Relaxed surfaces of Ti2C (R-3m)

Miller indices refer to the conventional cell with roughly a = 3.1 Å, c = 14.4 Å. A slab's termination, or an adsorbate's site, needn't be the most stable one. Unless it was free, the lattice is the bulk crystal's, which may come from another functional.

A (0001) slab (2 C and 4 Ti atoms), relaxed in RPBE:
6
Lattice="3.105 0 0 -1.5525 2.689 0 0 0 21.8567" pbc="T T F"
Ti 0 0 7.381
C 0 1.793 8.472
Ti 1.552 0.896 9.657
Ti 0 1.793 12.2
C 1.552 0.896 13.385
Ti 0 0 14.476

A (0001) slab with H added as an adsorbate (8 C, 1 H and 16 Ti atoms), relaxed in RPBE with the first 12 atoms held:
25
Lattice="6.2099 0 0 -3.105 5.378 0 0 0 21.8567" pbc="T T F"
Ti 0 0 6.131
Ti 3.105 0 6.131
Ti -1.552 2.689 6.131
Ti 1.552 2.689 6.131
C 0 1.793 7.222
C 3.105 1.793 7.222
C -1.552 4.482 7.222
C 1.552 4.482 7.222
Ti 1.552 0.896 8.407
Ti 4.657 0.896 8.407
Ti 0 3.585 8.407
Ti 3.105 3.585 8.407
Ti -1.552 4.482 10.94
Ti -0.018 1.782 10.96
Ti 3.124 1.782 10.96
Ti 1.553 4.503 10.96
C 1.553 0.904 12.12
C 0.007 3.582 12.12
C 3.099 3.582 12.12
C 4.658 0.896 12.172
Ti -1.552 2.731 13.236
Ti 1.553 2.689 13.208
Ti -3.069 5.357 13.236
Ti -0.036 5.357 13.236
H -1.552 4.482 14.254

A (0001) slab with H added as an adsorbate (8 C, 1 H and 16 Ti atoms), relaxed in RPBE with the first 12 atoms held:
25
Lattice="6.2099 0 0 -3.105 5.378 0 0 0 21.8567" pbc="T T F"
Ti 0 0 6.131
Ti 3.105 0 6.131
Ti -1.552 2.689 6.131
Ti 1.552 2.689 6.131
C 0 1.793 7.222
C 3.105 1.793 7.222
C -1.552 4.482 7.222
C 1.552 4.482 7.222
Ti 1.552 0.896 8.407
Ti 4.657 0.896 8.407
Ti 0 3.585 8.407
Ti 3.105 3.585 8.407
Ti 0.038 1.815 10.947
Ti 3.067 1.815 10.947
Ti 1.552 4.438 10.947
Ti -1.552 4.482 10.977
C 4.657 0.896 11.971
C 1.552 0.885 12.181
C -0.01 3.591 12.181
C 3.115 3.591 12.181
Ti 3.18 0.043 13.218
Ti 6.135 0.043 13.218
Ti 4.657 2.603 13.218
Ti 1.552 2.689 13.241
H 4.657 0.896 14.398
